Relaxed structures from a DFT study of the Σ17 (410)[001] symmetric tilt grain boundary in rock-salt TiC

They can include metastable forms and reference structures, such as a clean host or a free molecule. Learned potentials proposed many of the starting structures, and made any amorphous part.

One form of the boundary (46 C and 46 Ti atoms), relaxed in r2SCAN:
92
Lattice="4.3276 0 0 -2.1638 8.9215 0 0 0 25.0751" pbc="T T T"
Ti -1.09 5.82 0.027
C 1.078 5.821 0.029
Ti 1.075 3.729 0.549
C 3.242 3.735 0.586
C 1.076 1.642 1.082
Ti 3.24 1.647 1.063
Ti -1.087 8.462 1.515
C 1.074 8.466 1.576
C -1.093 6.334 2.112
Ti 1.086 6.329 2.101
Ti 3.24 4.217 2.654
C 1.075 4.261 2.754
Ti 1.079 2.188 3.149
C 3.238 2.166 3.255
Ti 3.227 0.042 3.543
C 1.084 0.022 3.629
Ti -1.101 6.845 4.041
C 1.055 6.882 4.168
Ti 1.073 4.788 4.819
C -1.077 4.852 5.021
C 1.066 2.659 5.396
Ti 3.23 2.782 5.414
Ti 0.993 0.654 5.5
C 1.419 7.197 5.508
C 1.068 6.746 6.785
Ti -1.091 6.795 6.91
C -1.06 8.818 7.351
Ti 1.076 8.895 7.443
C 3.251 2.112 7.688
Ti 1.089 2.17 7.862
C 1.087 4.126 8.386
Ti 3.254 4.102 8.477
C -1.08 6.204 8.841
Ti 1.096 6.19 8.877
C 1.087 8.365 9.402
Ti -1.074 8.357 9.47
C 1.088 1.528 9.918
Ti 3.253 1.52 9.968
Ti 1.09 3.614 10.5
C 3.254 3.621 10.451
Ti -1.077 5.718 11.014
C 1.089 5.714 11.001
C -1.075 7.802 11.509
Ti 1.088 7.793 11.512
Ti 1.089 0.997 12.022
C 3.252 1 12.015
C 1.086 3.101 12.566
Ti 3.254 3.101 12.565
C -1.078 5.186 13.123
Ti 1.089 5.192 13.087
Ti -1.076 7.275 13.601
C 1.088 7.279 13.62
C 1.09 0.455 14.114
Ti 3.251 0.459 14.052
Ti 1.078 2.592 14.638
C 3.257 2.587 14.65
Ti -1.076 4.704 15.191
C 1.089 4.66 15.291
Ti 1.085 6.734 15.686
C -1.074 6.756 15.792
Ti -1.064 8.879 16.08
C 1.079 8.899 16.166
Ti 3.265 2.076 16.579
C 1.109 2.04 16.706
Ti 1.091 4.133 17.356
C 3.241 4.07 17.559
C 1.098 6.263 17.934
C 0.745 1.725 18.046
Ti -1.066 6.14 17.951
Ti 1.171 8.268 18.038
C 1.095 2.176 19.322
Ti 3.255 2.126 19.447
C 3.224 0.103 19.889
Ti 1.088 0.027 19.981
C -1.087 6.809 20.226
Ti 1.075 6.751 20.399
C 1.077 4.796 20.923
Ti -1.09 4.819 21.014
Ti 1.068 2.732 21.415
C 3.244 2.717 21.379
C 1.076 0.557 21.94
Ti 3.238 0.564 22.008
Ti -1.089 7.401 22.506
C 1.075 7.394 22.455
C -1.09 5.301 22.988
Ti 1.074 5.308 23.038
C 1.075 3.207 23.538
Ti 3.241 3.204 23.551
Ti 1.076 1.129 24.049
C 3.238 1.12 24.046
C -1.088 7.921 24.552
Ti 1.075 7.925 24.559

One form of the boundary (90 C and 90 Ti atoms), relaxed in r2SCAN:
180
Lattice="8.6551 0 0 2.1638 8.9215 0 0 0 24.1721" pbc="T T T"
C 4.442 4.415 0.144
Ti 6.603 4.428 0.134
C 8.764 4.424 0.14
Ti 2.274 4.423 0.162
C 2.27 2.335 0.716
Ti 4.422 2.344 0.702
C 6.597 2.337 0.662
Ti 8.776 2.338 0.696
C 0.106 0.223 1.182
Ti 2.269 0.226 1.17
C 4.433 0.221 1.223
Ti 6.597 0.21 1.184
Ti 6.626 7.027 1.648
Ti 2.253 7.029 1.697
C 4.449 7.031 1.699
C 8.754 7.036 1.742
Ti 4.416 4.934 2.248
Ti 8.786 4.939 2.235
C 2.258 4.932 2.291
C 6.616 4.963 2.298
Ti 6.592 2.866 2.735
Ti 2.264 2.849 2.8
C 8.757 2.875 2.804
C 4.416 2.835 2.863
C 6.603 0.747 3.199
Ti 8.757 0.735 3.217
Ti 4.42 0.757 3.216
C 2.284 0.727 3.343
Ti 4.42 7.545 3.625
C 2.29 7.549 3.767
Ti 8.799 7.597 3.809
C 6.557 7.646 4.211
Ti 2.267 5.437 4.34
Ti 6.616 5.394 4.265
C 4.445 5.453 4.355
C 8.788 5.497 4.598
C 6.536 3.42 4.973
Ti 8.717 3.351 4.964
Ti 4.36 3.496 5.007
Ti 6.593 1.348 5.13
C 2.215 3.365 5.057
C 8.701 1.207 5.239
C 7.149 8.58 5.181
Ti 2.078 1.274 5.311
C 4.074 6.207 5.496
C 9.219 6.373 5.684
Ti 2.605 7.905 5.782
Ti 5.608 7.489 6.236
C 10.139 6.385 6.788
Ti 8.537 8.124 6.761
C 2.1 0.04 7.025
Ti 4.345 1.286 7.118
C 6.426 1.274 7.149
Ti 8.507 1.377 7.233
C 4.253 3.406 7.332
C 8.578 3.439 7.393
Ti 2.087 3.534 7.39
Ti 6.418 3.46 7.365
C 1.991 5.522 7.841
C 6.37 5.661 7.772
Ti 4.263 5.554 7.885
C 4.206 7.844 7.961
Ti 8.47 5.493 8.107
Ti 1.992 7.633 8.671
C 8.51 7.61 8.711
Ti 6.436 7.618 8.763
C 4.218 0.825 9.094
Ti 6.381 0.84 9.21
C 8.569 0.795 9.167
Ti 2.066 0.851 9.203
C 2.07 2.931 9.526
Ti 8.549 2.942 9.641
Ti 4.219 2.958 9.559
C 6.382 2.956 9.576
C 4.216 5.068 10.022
Ti 2.064 5.026 10.129
C 8.535 5.013 10.107
Ti 6.357 4.999 10.153
C 2.074 7.108 10.655
C 6.37 7.114 10.702
Ti 8.547 7.099 10.73
Ti 4.22 7.085 10.764
C 2.061 0.303 11.169
Ti 4.215 0.313 11.227
C 6.381 0.305 11.231
Ti 8.553 0.297 11.227
Ti 2.055 2.426 11.713
C 4.213 2.416 11.714
Ti 6.382 2.425 11.699
C 8.551 2.418 11.704
C 2.055 4.497 12.226
Ti 4.216 4.493 12.22
C 6.377 4.507 12.23
Ti 8.545 4.499 12.248
C 4.222 6.585 12.748
Ti 2.042 6.584 12.782
Ti 6.397 6.578 12.788
C 8.549 6.586 12.803
Ti 4.222 8.711 13.27
C 6.386 8.701 13.309
Ti 8.55 8.696 13.256
C 10.713 8.698 13.268
Ti 4.193 1.895 13.734
C 2.065 1.885 13.828
C 6.37 1.89 13.785
Ti 8.566 1.892 13.783
Ti 2.033 3.983 14.321
Ti 6.403 3.988 14.334
C 4.203 3.959 14.384
C 8.561 3.989 14.377
Ti 4.227 6.055 14.821
C 2.062 6.047 14.89
C 6.403 6.087 14.949
Ti 8.555 6.073 14.886
Ti 2.062 8.186 15.303
C 4.216 8.174 15.285
Ti 6.399 8.165 15.302
C 8.535 8.194 15.429
Ti 6.399 1.376 15.711
Ti 2.02 1.325 15.895
C 8.528 1.372 15.853
C 4.262 1.275 16.297
Ti 4.203 3.528 16.351
C 6.374 3.469 16.441
Ti 8.552 3.485 16.426
C 2.031 3.424 16.684
Ti 6.459 5.426 17.093
C 4.283 5.501 17.059
Ti 2.102 5.57 17.05
C 8.603 5.556 17.143
Ti 4.225 7.574 17.216
C 3.67 0.342 17.267
C 2.118 7.714 17.325
Ti 8.741 7.648 17.397
C 6.745 2.715 17.582
C 1.6 2.549 17.77
Ti 8.214 1.016 17.868
Ti 5.211 1.432 18.322
Ti 2.282 0.797 18.847
C 0.68 2.537 18.875
C 8.719 8.881 19.111
C 4.393 7.648 19.235
Ti 6.474 7.635 19.204
Ti 2.312 7.545 19.32
C 6.566 5.515 19.418
Ti 8.732 5.388 19.476
C 2.241 5.483 19.479
Ti 4.401 5.462 19.451
C 4.449 3.261 19.858
C 8.828 3.4 19.927
C 6.613 1.077 20.047
Ti 6.556 3.367 19.971
Ti 2.349 3.428 20.193
C 2.309 1.312 20.797
Ti 4.383 1.304 20.849
Ti 8.827 1.288 20.757
C 6.601 8.097 21.18
C 2.25 8.126 21.253
Ti 4.437 8.082 21.296
Ti 8.753 8.07 21.289
Ti 6.6 5.964 21.645
C 8.749 5.99 21.612
Ti 2.27 5.979 21.727
C 4.437 5.966 21.662
C 6.603 3.854 22.108
C 2.284 3.909 22.193
Ti 4.462 3.923 22.239
Ti 8.755 3.896 22.215
C 8.744 1.814 22.741
Ti 2.272 1.822 22.816
C 4.449 1.807 22.788
Ti 6.599 1.837 22.851
Ti 2.266 8.624 23.313
C 4.438 8.616 23.317
Ti 6.604 8.609 23.313
C 8.758 8.619 23.255
C 2.268 6.503 23.79
Ti 4.437 6.496 23.785
C 6.606 6.505 23.8
Ti 8.763 6.496 23.799

One form of the boundary (92 C and 92 Ti atoms), relaxed in r2SCAN:
184
Lattice="8.6551 0 0 -2.1638 8.9215 0 0 0 24.9289" pbc="T T T"
C -1.259 6.608 0.033
C 3.072 6.618 0.046
Ti 5.242 6.617 0.048
Ti 0.902 6.616 0.062
C 0.906 4.51 0.561
Ti 3.079 4.52 0.569
C 5.245 4.51 0.565
Ti 7.401 4.513 0.562
Ti 0.901 2.404 1.085
C 3.074 2.403 1.084
Ti 5.241 2.407 1.079
C 7.4 2.413 1.095
C 0.906 0.303 1.626
Ti 3.065 0.301 1.598
C 5.236 0.31 1.625
Ti 7.396 0.294 1.597
Ti -1.25 7.128 2.138
C 0.911 7.128 2.166
Ti 3.077 7.128 2.16
C 5.246 7.131 2.162
Ti 0.92 5.041 2.629
C 3.081 5.041 2.648
Ti 5.239 5.041 2.632
C 7.407 5.043 2.701
Ti 3.058 2.948 3.104
Ti 7.411 2.937 3.138
C 0.89 2.935 3.181
C 5.234 2.94 3.212
Ti 0.896 0.789 3.673
C 3.051 0.809 3.68
Ti 5.217 0.788 3.663
C 7.389 0.826 3.687
Ti 0.913 7.645 4.232
Ti 5.273 7.647 4.219
C -1.236 7.645 4.344
C 3.089 7.68 4.28
Ti 3.105 5.549 4.739
Ti -1.232 5.55 4.698
C 0.928 5.546 4.814
C 5.269 5.527 4.826
C 3.027 3.42 5.201
Ti 5.142 3.437 5.157
Ti 0.936 3.474 5.159
C 7.379 3.487 5.506
Ti 7.299 1.341 5.579
Ti 2.952 1.398 5.56
C 0.809 1.383 6.033
C 5.091 1.421 6.005
Ti 3.132 8.217 6.386
Ti -1.152 8.266 6.496
C 1.01 8.185 6.586
C 5.335 8.235 6.589
C -0.712 3.691 6.816
Ti 1.172 6.119 6.799
C 3.192 6.138 6.785
Ti 5.19 6.198 6.776
C 5.718 1.508 7.317
C 1.386 1.418 7.403
Ti 7.856 1.275 7.947
Ti 3.562 1.35 7.959
C 7.759 3.386 8.188
C 3.465 3.339 8.385
Ti 1.334 3.375 8.387
Ti 5.554 3.402 8.48
C 5.556 5.489 8.723
C 1.216 5.481 8.787
Ti -0.943 5.513 8.906
Ti 3.358 5.492 8.859
C -0.931 7.55 9.304
Ti 1.247 7.55 9.442
Ti 5.568 7.542 9.44
C 3.402 7.579 9.406
C 7.756 0.722 9.838
Ti 1.28 0.673 9.913
C 3.435 0.706 9.852
Ti 5.599 0.651 9.971
C 1.262 2.841 10.369
C 5.596 2.848 10.397
Ti 7.767 2.86 10.423
Ti 3.424 2.847 10.48
C -0.919 4.949 10.904
C 3.409 4.942 10.945
Ti 1.254 4.929 10.967
Ti 5.57 4.939 10.988
C 1.246 7.035 11.446
C 5.582 7.038 11.441
Ti -0.914 7.034 11.482
Ti 3.414 7.015 11.475
C 1.258 0.218 11.953
Ti 3.419 0.213 12.021
C 5.591 0.223 11.974
Ti 7.755 0.214 12.024
Ti 1.249 2.304 12.513
C 3.419 2.303 12.51
Ti 5.59 2.306 12.527
C 7.75 2.314 12.497
Ti -0.909 4.408 13.026
C 1.246 4.411 13.029
Ti 3.413 4.402 13.034
C 5.586 4.411 13.026
Ti 1.25 6.514 13.543
C 3.417 6.519 13.548
Ti 5.591 6.518 13.549
C -0.909 6.508 13.56
Ti -0.905 8.628 14.061
C 1.255 8.612 14.089
Ti 3.426 8.62 14.062
C 5.586 8.618 14.091
C 1.246 1.79 14.627
Ti 3.414 1.794 14.624
C 5.58 1.794 14.631
Ti 7.742 1.793 14.603
Ti 1.253 3.881 15.096
C 3.41 3.88 15.112
Ti 5.572 3.881 15.094
C -0.916 3.879 15.166
Ti -0.92 5.985 15.603
Ti 3.433 5.974 15.568
C 5.601 5.987 15.646
C 1.257 5.982 15.676
Ti 1.274 8.133 16.127
C 3.441 8.112 16.144
Ti 5.596 8.132 16.138
C -0.898 8.096 16.151
C 3.402 1.242 16.744
Ti 1.218 1.274 16.684
Ti 5.579 1.277 16.696
C 7.728 1.277 16.809
Ti 3.387 3.372 17.203
Ti 7.723 3.371 17.163
C 1.223 3.394 17.29
C 5.564 3.376 17.278
Ti 5.556 5.448 17.624
Ti 1.349 5.485 17.621
C 3.464 5.502 17.666
C -0.888 5.435 17.971
Ti 3.539 7.524 18.024
Ti -0.808 7.58 18.043
C 1.4 7.5 18.47
C 5.682 7.539 18.498
Ti 3.359 0.705 18.851
Ti 7.643 0.656 18.96
C 1.156 0.686 19.053
C 5.481 0.737 19.05
Ti 1.301 2.724 19.241
C 3.299 2.784 19.249
Ti 5.319 2.802 19.263
C 7.203 5.231 19.281
C 0.773 7.414 19.781
C 5.105 7.504 19.868
Ti -1.364 7.646 20.412
Ti 2.93 7.572 20.423
C -1.268 5.536 20.653
C 3.026 5.583 20.849
Ti 0.937 5.519 20.944
Ti 5.157 5.547 20.852
C 0.936 3.432 21.187
Ti 3.133 3.43 21.324
C 5.276 3.44 21.251
Ti 7.434 3.408 21.37
C 7.422 1.371 21.769
C 3.09 1.342 21.87
Ti 0.923 1.379 21.904
Ti 5.244 1.372 21.906
C -1.264 8.2 22.303
C 3.056 8.216 22.317
Ti 5.211 8.249 22.378
Ti 0.893 8.271 22.435
C 5.229 6.08 22.834
Ti -1.275 6.062 22.888
C 0.896 6.074 22.862
Ti 3.068 6.074 22.944
C 3.082 3.98 23.409
Ti 5.237 3.993 23.431
C 7.41 3.972 23.368
Ti 0.922 3.982 23.452
C 0.909 1.884 23.906
Ti 3.078 1.907 23.94
C 5.245 1.886 23.91
Ti 7.406 1.888 23.946
C 0.9 8.698 24.438
C 5.234 8.704 24.417
Ti -1.263 8.708 24.488
Ti 3.073 8.709 24.486

One form of the boundary (48 C and 48 Ti atoms), relaxed in r2SCAN:
96
Lattice="4.3276 0 0 -2.1638 8.9215 0 0 0 25.652" pbc="T T T"
Ti -1.238 5.788 0.021
C 0.929 5.794 0.042
Ti 0.924 3.68 0.528
C 3.092 3.688 0.568
C 0.937 1.591 1.1
Ti 3.1 1.596 1.076
Ti -1.226 8.422 1.557
C 0.935 8.427 1.625
C -1.243 6.319 2.131
Ti 0.94 6.326 2.066
C 0.913 4.195 2.616
Ti 3.072 4.156 2.622
Ti 0.95 2.1 3.143
C 3.109 2.106 3.265
Ti 3.114 0.021 3.616
C 0.953 0.007 3.724
Ti -1.26 6.831 4.089
C 0.89 6.859 4.372
Ti 0.81 4.718 4.484
C 2.976 4.76 4.921
Ti 3.194 2.731 5.489
C 1.045 2.666 5.581
Ti 0.995 0.633 5.651
C 1.463 7.107 5.687
C -0.786 4.82 6.295
Ti 1.365 4.682 6.808
C 1.236 6.806 7.056
Ti -0.924 6.816 7.223
C -0.946 8.905 7.572
Ti 3.356 0.014 7.712
C 3.379 2.063 8.08
Ti 1.224 2.057 8.203
Ti -0.902 4.101 8.706
C 1.252 4.146 8.674
C -0.924 6.285 9.169
Ti 1.248 6.299 9.234
C 1.224 8.392 9.703
Ti -0.936 8.381 9.774
C 1.229 1.551 10.224
Ti 3.393 1.551 10.264
C 3.404 3.653 10.741
Ti 1.238 3.646 10.796
Ti -0.928 5.751 11.3
C 1.238 5.754 11.274
C -0.933 7.85 11.814
Ti 1.229 7.849 11.823
Ti 1.231 1.029 12.329
C 3.393 1.032 12.331
Ti 3.402 3.134 12.847
C 1.234 3.128 12.868
C -0.928 5.233 13.394
Ti 1.239 5.241 13.354
Ti -0.936 7.326 13.902
C 1.227 7.33 13.926
Ti 3.39 0.499 14.383
C 1.229 0.494 14.451
Ti 1.223 2.595 14.892
C 3.407 2.602 14.957
C 1.251 4.726 15.442
Ti -0.908 4.765 15.448
Ti 1.214 6.821 15.969
C -0.946 6.816 16.091
Ti -0.95 8.9 16.442
C 1.211 8.915 16.55
Ti 3.424 2.091 16.915
C 1.274 2.062 17.198
Ti 1.354 4.204 17.31
C -0.812 4.161 17.747
Ti -1.03 6.191 18.315
C 1.119 6.256 18.407
C 0.701 1.815 18.513
Ti 1.168 8.289 18.477
C 2.95 4.101 19.121
Ti 0.799 4.24 19.634
C 0.928 2.116 19.882
Ti 3.087 2.105 20.049
C 3.11 0.016 20.398
Ti -1.192 8.908 20.538
C -1.215 6.859 20.906
Ti 0.94 6.865 21.029
C 0.912 4.775 21.5
Ti 3.066 4.82 21.532
C 3.088 2.637 21.995
Ti 0.916 2.622 22.06
C 0.939 0.53 22.529
Ti 3.1 0.541 22.6
C 0.935 7.37 23.05
Ti -1.229 7.371 23.09
C -1.241 5.268 23.567
Ti 0.925 5.275 23.622
C 0.926 3.168 24.1
Ti 3.091 3.171 24.126
Ti 0.935 1.073 24.649
C 3.097 1.072 24.639
C -1.229 7.889 25.157
Ti 0.933 7.893 25.155

One form of the boundary (46 C and 46 Ti atoms), relaxed in r2SCAN:
92
Lattice="4.3276 0 0 -2.1638 8.9215 0 0 0 24.5973" pbc="T T T"
Ti 2.011 6.832 0.244
C -0.15 6.839 0.255
Ti -0.158 4.727 0.749
C 2.01 4.734 0.788
C -0.145 2.639 1.315
Ti 2.016 2.642 1.294
Ti 4.184 0.546 1.777
C 2.018 0.55 1.841
Ti -0.14 7.373 2.285
C 2.003 7.366 2.348
C -0.169 5.242 2.831
Ti 1.99 5.204 2.84
Ti -0.132 3.145 3.363
C 2.027 3.15 3.482
Ti 2.032 1.065 3.835
C -0.129 1.053 3.94
Ti 1.988 7.878 4.31
C -0.188 7.905 4.591
Ti -0.273 5.761 4.699
C 1.893 5.806 5.136
Ti 2.108 3.78 5.707
C -0.04 3.712 5.794
Ti -0.093 1.674 5.867
C 0.389 8.177 5.906
C 2.459 5.875 6.508
Ti 0.284 5.737 7.024
C 0.154 7.858 7.274
Ti 2.322 7.87 7.437
C 0.136 1.037 7.789
Ti 2.274 1.064 7.927
C 2.296 3.115 8.294
Ti 0.143 3.108 8.414
C 0.17 5.2 8.887
Ti 2.343 5.154 8.919
C 2.321 7.337 9.386
Ti 0.165 7.352 9.448
C 2.307 0.521 9.92
Ti 0.146 0.51 9.984
C 0.148 2.607 10.437
Ti 2.312 2.605 10.474
Ti 0.157 4.7 11.013
C 2.322 4.707 10.953
C 0.153 6.804 11.498
Ti 2.315 6.799 11.51
C -2.016 8.904 12.022
Ti 0.148 8.901 12.025
Ti 0.153 2.09 12.542
C 2.313 2.083 12.553
Ti 2.322 4.195 13.048
C 0.154 4.187 13.087
Ti 0.147 6.28 13.593
C 2.309 6.283 13.614
Ti -2.02 8.376 14.076
C 0.146 8.371 14.14
Ti 2.304 1.548 14.583
C 0.16 1.556 14.647
Ti 0.174 3.718 15.138
C 2.332 3.68 15.13
Ti 2.296 5.776 15.662
C 0.137 5.771 15.781
Ti 0.132 7.857 16.133
C 2.293 7.869 16.239
Ti 0.176 1.044 16.608
C 2.351 1.017 16.889
Ti 2.437 3.161 16.998
C 0.27 3.116 17.435
Ti 0.056 5.142 18.006
C 2.203 5.209 18.093
C 1.775 0.745 18.205
Ti 2.257 7.248 18.166
C -0.296 3.047 18.807
Ti 1.879 3.184 19.322
C 2.01 1.063 19.573
Ti -0.158 1.051 19.735
C 2.028 7.885 20.088
Ti -0.11 7.857 20.226
C -0.132 5.807 20.593
Ti 2.02 5.814 20.713
C 1.994 3.722 21.186
Ti -0.179 3.768 21.218
C -0.157 1.585 21.685
Ti 1.998 1.57 21.747
C -0.143 8.4 22.218
Ti 2.018 8.411 22.283
C 2.015 6.315 22.736
Ti -0.148 6.317 22.773
C -0.158 4.215 23.251
Ti 2.007 4.221 23.311
Ti -0.151 2.123 23.808
C 2.011 2.118 23.796
Ti 2.016 0.021 24.323
C 4.18 0.017 24.321

One form of the boundary (90 C and 90 Ti atoms), relaxed in r2SCAN:
180
Lattice="8.6551 0 0 2.1638 8.9215 0 0 0 24.5667" pbc="T T T"
C 4.311 6.962 0.002
Ti 4.316 4.838 0.489
Ti 8.64 4.831 0.471
C 2.146 4.862 0.527
C 6.482 4.866 0.544
Ti 2.142 2.78 1.014
Ti 6.487 2.786 1.029
C 4.313 2.783 1.064
C 8.645 2.797 1.086
C 2.146 0.669 1.538
Ti 4.32 0.675 1.527
C 6.481 0.665 1.55
Ti 8.636 0.674 1.541
Ti 8.632 7.423 1.901
Ti 4.313 7.437 2.017
C 2.134 7.455 2.118
C 6.487 7.462 2.094
Ti 2.18 5.376 2.564
C 4.311 5.382 2.607
Ti 6.449 5.383 2.576
C 8.648 5.461 2.772
Ti 4.315 3.366 3.166
Ti 8.647 3.415 3.24
C 2.16 3.351 3.261
C 6.479 3.367 3.262
Ti 2.164 1.306 3.522
C 8.627 1.092 3.622
C 4.329 1.151 3.579
Ti 6.478 1.338 3.554
Ti 6.876 7.985 4.051
Ti 10.349 7.951 4.053
Ti 4.308 7.956 5.229
C 2.684 6.526 5.287
C 6 6.514 5.285
C 2.169 1.293 5.574
Ti 4.304 1.448 5.601
C 6.494 1.377 5.63
Ti 8.706 1.502 5.605
C 8.347 8.869 5.552
Ti 6.47 3.442 5.842
Ti 2.189 3.463 5.83
C 4.328 3.492 5.822
C 8.671 3.535 5.776
C 2.193 5.645 6.282
C 6.476 5.645 6.294
Ti 8.662 5.59 6.444
Ti 4.34 5.529 6.499
C 8.715 7.81 6.533
Ti 6.517 7.757 7.128
Ti 2.19 7.728 7.173
C 4.352 7.722 7.165
Ti 2.177 0.902 7.62
C 4.343 0.885 7.614
C 8.655 0.882 7.588
Ti 6.518 0.961 7.649
C 2.175 3.027 8.012
C 6.509 3.028 8.031
Ti 4.328 3.011 8.102
Ti 8.68 3.037 8.079
C 8.669 5.142 8.457
Ti 2.186 5.099 8.572
C 4.342 5.081 8.562
Ti 6.494 5.104 8.555
C 2.161 7.192 9.128
C 6.527 7.199 9.116
Ti 4.35 7.183 9.167
Ti 8.662 7.191 9.21
C 2.176 0.382 9.687
Ti 4.351 0.383 9.682
C 6.51 0.37 9.669
Ti 8.667 0.386 9.69
Ti 2.174 2.494 10.15
C 4.343 2.493 10.16
Ti 6.51 2.511 10.162
C 8.668 2.507 10.151
C 2.174 4.584 10.686
Ti 4.345 4.585 10.683
C 6.508 4.587 10.677
Ti 8.667 4.577 10.689
Ti 2.184 6.67 11.236
C 4.341 6.665 11.242
Ti 6.501 6.669 11.229
C 8.67 6.674 11.206
C 2.176 8.783 11.749
Ti 4.342 8.769 11.728
C 6.508 8.783 11.745
Ti 8.672 8.794 11.756
C 2.18 1.977 12.242
Ti 4.348 1.973 12.234
Ti 8.667 1.973 12.238
C 6.508 1.959 12.285
Ti 2.179 4.091 12.754
C 4.337 4.056 12.827
Ti 6.503 4.084 12.772
C 8.673 4.06 12.811
Ti 4.332 6.135 13.312
C 6.506 6.138 13.347
Ti 8.677 6.141 13.297
C 2.174 6.125 13.369
Ti 2.183 8.248 13.824
Ti 6.499 8.246 13.81
C 4.338 8.257 13.833
C 8.673 8.252 13.822
Ti 2.187 1.499 14.184
Ti 6.506 1.484 14.3
C 4.332 1.459 14.378
C 8.685 1.467 14.401
Ti 8.638 3.545 14.847
Ti 4.37 3.539 14.859
C 6.508 3.54 14.89
C 2.171 3.46 15.055
Ti 6.504 5.555 15.45
Ti 2.172 5.507 15.523
C 4.34 5.555 15.545
C 8.659 5.571 15.544
Ti 4.341 7.583 15.837
Ti 8.655 7.615 15.805
C 2.192 7.83 15.905
C 6.49 7.77 15.862
Ti 3.943 0.937 16.334
Ti 0.47 0.97 16.337
Ti 6.511 0.965 17.512
C 4.819 2.407 17.568
C 8.135 2.395 17.571
C 2.472 0.052 17.835
Ti 2.113 7.419 17.888
C 4.325 7.544 17.914
Ti 6.515 7.474 17.885
C 8.65 7.628 17.858
C 2.148 5.387 18.059
C 6.491 5.429 18.106
Ti 4.349 5.48 18.125
Ti 8.63 5.458 18.114
C 4.343 3.276 18.578
C 8.626 3.277 18.565
Ti 2.157 3.331 18.727
C 2.104 1.111 18.816
Ti 6.479 3.392 18.782
Ti 4.302 1.164 19.411
C 6.467 1.199 19.448
Ti 8.629 1.193 19.456
C 2.164 8.039 19.871
Ti 4.3 7.96 19.932
C 6.476 8.037 19.897
Ti 8.642 8.019 19.903
C 4.31 5.893 20.314
C 8.644 5.894 20.296
Ti 2.139 5.885 20.362
Ti 6.491 5.91 20.385
C 2.15 3.779 20.74
Ti 4.325 3.817 20.838
C 6.477 3.84 20.845
Ti 8.633 3.822 20.856
C 4.292 1.723 21.399
C 8.658 1.729 21.411
Ti 2.157 1.731 21.493
Ti 6.469 1.738 21.45
Ti 2.152 8.536 21.973
Ti 6.468 8.539 21.966
C 8.643 8.539 21.97
C 4.309 8.552 21.952
C 2.151 6.415 22.434
Ti 4.309 6.411 22.446
C 6.476 6.428 22.443
Ti 8.645 6.427 22.433
Ti 2.152 4.344 22.973
C 4.311 4.335 22.96
Ti 6.474 4.337 22.966
C 8.645 4.337 22.969
C 2.149 2.248 23.489
Ti 4.318 2.252 23.513
C 6.478 2.256 23.526
Ti 8.635 2.251 23.52
Ti 2.147 0.127 24.039
C 4.311 0.139 24.028
C 8.643 0.139 24.033
Ti 6.477 0.153 24.011
Ti 2.152 6.948 24.521
Ti 6.471 6.948 24.517
C 8.639 6.945 24.526

The cleaved cell (46 C and 46 Ti atoms), relaxed in r2SCAN:
92
Lattice="4.3276 0 0 -2.1638 8.9215 0 0 0 38.0751" pbc="T T F"
Ti -1.073 6.932 7.038
C -1.074 8.821 7.349
Ti 3.254 0.04 7.573
C 3.254 2.009 7.941
Ti 1.091 2.035 8.081
C 1.089 4.081 8.445
Ti 3.255 4.04 8.59
C -1.074 6.195 8.872
Ti 1.09 6.135 9.058
C 1.09 8.313 9.504
Ti -1.074 8.309 9.594
C 1.09 1.484 10.055
Ti 3.254 1.474 10.119
Ti 1.09 3.573 10.635
C 3.255 3.589 10.574
Ti -1.074 5.673 11.148
C 1.09 5.68 11.086
C -1.074 7.767 11.614
Ti 1.09 7.76 11.633
C 3.253 0.96 12.147
Ti 1.091 0.955 12.161
C 1.089 3.068 12.683
Ti 3.255 3.066 12.69
C -1.075 5.154 13.234
Ti 1.09 5.158 13.215
Ti -1.075 7.24 13.72
C 1.09 7.244 13.737
C 1.091 0.42 14.237
Ti 3.252 0.421 14.179
Ti 1.079 2.558 14.761
C 3.259 2.554 14.772
Ti -1.074 4.672 15.306
C 1.09 4.628 15.403
Ti 1.086 6.702 15.805
C -1.072 6.721 15.911
Ti -1.062 8.845 16.204
C 1.082 8.864 16.29
Ti 3.267 2.045 16.701
C 1.112 2.006 16.829
Ti 1.091 4.105 17.462
C 3.242 4.038 17.676
Ti -1.066 6.106 18.066
C 1.1 6.231 18.052
C 0.74 1.7 18.168
Ti 1.171 8.234 18.161
C 1.099 2.139 19.446
Ti 3.258 2.095 19.571
C 3.228 0.07 20.013
Ti -1.074 8.916 20.109
C -1.084 6.779 20.353
Ti 1.079 6.724 20.528
Ti -1.084 4.794 21.144
C 1.079 4.77 21.054
Ti 1.072 2.705 21.538
C 3.247 2.69 21.499
C 1.08 0.527 22.066
Ti 3.241 0.536 22.132
Ti -1.086 7.374 22.643
C 1.08 7.365 22.59
C -1.085 5.278 23.121
Ti 1.079 5.283 23.161
C 1.079 3.178 23.652
Ti 3.245 3.175 23.674
Ti 1.08 1.089 24.176
C 3.243 1.084 24.165
C -1.084 7.896 24.694
Ti 1.08 7.904 24.691
Ti -1.084 5.794 25.233
C 1.08 5.805 25.259
Ti 1.08 3.692 25.731
C 3.244 3.708 25.75
Ti 3.243 1.611 26.245
C 1.08 1.607 26.269
Ti -1.084 8.41 26.773
C 1.08 8.403 26.799
Ti 1.08 6.308 27.253
C -1.084 6.328 27.397
Ti 3.244 4.219 27.828
C 1.08 4.244 27.892
Ti 1.08 2.126 28.294
C 3.244 2.131 28.369
Ti 3.244 0.091 28.752
C 1.08 0.027 28.913
Ti -1.084 6.747 29.412
Ti 1.08 4.651 29.899
C 1.08 6.897 29.881
C -1.084 4.688 29.994
Ti 3.244 2.633 30.363
C 1.08 2.596 30.52
C 1.079 7.99 30.713
Ti 1.08 0.638 30.825
C 3.244 0.387 31.037
